Relaxed point defects in Cd2CaMgTe4 (I-4)

Each is one defect in a periodic cell, named by the atoms that it adds and removes. Nearby atoms may have rearranged, and its site needn't be the most stable one. Unless it was free, the lattice is the bulk crystal's, which may come from another functional.

One interstitial H atom (Ca4Cd8HMg4Te16, net moment 1 μB), relaxed in r2SCAN with the lattice free:
33
Lattice="6.685 6.6958 -0.0327 6.6573 -6.6682 -0.0227 -19.958 -0.0315 -13.2347" pbc="T T T"
Ca -10.024 -3.338 -13.213
Cd -13.356 -0.044 -13.184
Cd -6.758 0.109 -13.116
Te -15.014 -1.64 -11.509
Te -11.74 -5.09 -11.406
Te -8.279 -1.577 -11.434
Te -11.747 1.532 -11.448
Cd -6.65 -3.363 -9.877
Mg -10.019 -0.004 -9.868
Mg -3.313 -0.015 -9.935
Cd -6.714 3.366 -9.907
Te -1.758 1.728 -8.36
Te -4.875 -1.73 -8.344
Te -8.446 1.735 -8.319
Te -4.918 4.96 -8.347
Cd -3.314 -3.312 -6.567
Ca -6.674 -0.024 -6.586
Ca -0.044 -0.034 -6.556
Cd -3.354 3.327 -6.63
Te -4.908 1.741 -4.859
Te 1.699 1.829 -4.893
Te -1.746 4.898 -4.865
Te -1.686 -1.858 -4.753
Cd 3.4 0.112 -3.395
Cd -3.311 -0.026 -3.274
Mg -0.005 3.368 -3.26
Mg 0.113 -3.429 -3.15
Te 1.482 -1.32 -1.75
Te 5.056 -5.018 -1.724
H 1.475 -3.655 -1.656
Te 8.203 -1.545 -1.744
Te 5.07 1.628 -1.693
Ca 9.799 3.36 -0.106
